Relaxed crystal structures

BaSnSe2S (Pnma), relaxed in r2SCAN+rVV10:
{"group": "Pnma", "cell": {"a": 8.82, "b": 4.081, "c": 14.917}, "sites": [["Ba", "4c", 0.9255, 0.25, 0.1763], ["Sn", "4c", 0.163, 0.25, 0.554], ["S", "4c", 0.0237, 0.25, 0.4018], ["Se", "4c", 0.1571, 0.25, 0.9951], ["Se", "4c", 0.2881, 0.25, 0.7115]]}

RaSnSe2S (Pnma), relaxed in r2SCAN+rVV10:
{"group": "Pnma", "cell": {"a": 9.035, "b": 4.113, "c": 15.173}, "sites": [["Ra", "4c", 0.9307, 0.25, 0.1751], ["Sn", "4c", 0.1598, 0.25, 0.5525], ["S", "4c", 0.0231, 0.25, 0.4041], ["Se", "4c", 0.1648, 0.25, 0.9948], ["Se", "4c", 0.2798, 0.25, 0.7077]]}

RbNaSnS2 (Pnma), relaxed in r2SCAN+rVV10:
{"group": "Pnma", "cell": {"a": 9.149, "b": 4.824, "c": 13.228}, "sites": [["Rb", "4c", 0.7079, 0.25, 0.2155], ["Na", "4c", 0.6039, 0.25, 0.9152], ["Sn", "4c", 0.0608, 0.25, 0.9608], ["S", "4c", 0.3193, 0.25, 0.0017], ["S", "4c", 0.0236, 0.25, 0.7821]]}

RbNaSnSe2 (Pnma), relaxed in r2SCAN+rVV10:
{"group": "Pnma", "cell": {"a": 9.017, "b": 4.96, "c": 13.976}, "sites": [["Rb", "4c", 0.7117, 0.25, 0.188], ["Na", "4c", 0.6523, 0.25, 0.8924], ["Sn", "4c", 0.0591, 0.25, 0.9651], ["Se", "4c", 0.3356, 0.25, -0.001], ["Se", "4c", -0.0065, 0.25, 0.7887]]}

RbKSnS2 (Pnma), relaxed in r2SCAN+rVV10:
{"group": "Pnma", "cell": {"a": 9.036, "b": 4.86, "c": 14.478}, "sites": [["Rb", "4c", 0.7216, 0.25, 0.1949], ["K", "4c", 0.6456, 0.25, 0.8968], ["Sn", "4c", 0.0541, 0.25, 0.959], ["S", "4c", 0.3192, 0.25, -0.0284], ["S", "4c", -0.0155, 0.25, 0.7979]]}

CsNaSnSe2 (Pnma), relaxed in r2SCAN+rVV10:
{"group": "Pnma", "cell": {"a": 9.472, "b": 4.957, "c": 14.274}, "sites": [["Cs", "4c", 0.6523, 0.25, 0.1601], ["Na", "4c", 0.7366, 0.25, 0.8621], ["Sn", "4c", 0.0655, 0.25, 0.9726], ["Se", "4c", 0.3154, 0.25, 0.0349], ["Se", "4c", 0.0438, 0.25, 0.7949]]}

CsNaSnSeS (Pnma), relaxed in r2SCAN+rVV10:
{"group": "Pnma", "cell": {"a": 9.446, "b": 4.841, "c": 14.196}, "sites": [["Cs", "4c", 0.6376, 0.25, 0.1509], ["Na", "4c", 0.7467, 0.25, 0.8623], ["Sn", "4c", 0.0689, 0.25, 0.9732], ["S", "4c", 0.3032, 0.25, 0.0387], ["Se", "4c", 0.0549, 0.25, 0.7945]]}

KLiSnTe2 (Pnma), relaxed in r2SCAN+rVV10:
{"group": "Pnma", "cell": {"a": 9.715, "b": 4.874, "c": 13.87}, "sites": [["K", "4c", 0.7129, 0.25, 0.1778], ["Li", "4c", 0.7055, 0.25, 0.874], ["Sn", "4c", 0.059, 0.25, 0.9676], ["Te", "4c", 0.3299, 0.25, 0.022], ["Te", "4c", 0.0031, 0.25, 0.773]]}

CsLiSnSe2 (Pnma), relaxed in r2SCAN+rVV10:
{"group": "Pnma", "cell": {"a": 9.634, "b": 4.797, "c": 13.563}, "sites": [["Cs", "4c", 0.6485, 0.25, 0.1537], ["Li", "4c", 0.7406, 0.25, 0.8536], ["Sn", "4c", 0.0658, 0.25, 0.9731], ["Se", "4c", 0.2973, 0.25, 0.0618], ["Se", "4c", 0.0565, 0.25, 0.7865]]}

CsNaSnSeS (Pnma), relaxed in r2SCAN+rVV10:
{"group": "Pnma", "cell": {"a": 9.166, "b": 5.017, "c": 13.712}, "sites": [["Cs", "4c", 0.6648, 0.25, 0.173], ["Na", "4c", 0.7145, 0.25, 0.8654], ["Sn", "4c", 0.0635, 0.25, 0.9704], ["Se", "4c", 0.3253, 0.25, 0.029], ["S", "4c", 0.0311, 0.25, 0.7956]]}

K2SnSeS (Pnma), relaxed in r2SCAN:
{"group": "Pnma", "cell": {"a": 9.213, "b": 4.784, "c": 14.991}, "sites": [["K", "4c", 0.7321, 0.25, 0.191], ["K", "4c", 0.6412, 0.25, 0.9039], ["Sn", "4c", 0.052, 0.25, 0.9574], ["S", "4c", 0.3129, 0.25, 0.9623], ["Se", "4c", 0.9736, 0.25, 0.7944]]}

K2SnSe2 (Pnma), relaxed in r2SCAN:
{"group": "Pnma", "cell": {"a": 9.429, "b": 4.846, "c": 15.13}, "sites": [["K", "4c", 0.7306, 0.25, 0.1922], ["K", "4c", 0.6462, 0.25, 0.8966], ["Sn", "4c", 0.0494, 0.25, 0.9577], ["Se", "4c", 0.318, 0.25, 0.9635], ["Se", "4c", 0.9734, 0.25, 0.7958]]}

K2SnSeS (Pnma), relaxed in r2SCAN+rVV10:
{"group": "Pnma", "cell": {"a": 9.131, "b": 4.743, "c": 14.876}, "sites": [["K", "4c", 0.7318, 0.25, 0.1911], ["K", "4c", 0.6429, 0.25, 0.9033], ["Sn", "4c", 0.0526, 0.25, 0.9573], ["S", "4c", 0.3154, 0.25, 0.9623], ["Se", "4c", 0.974, 0.25, 0.7932]]}
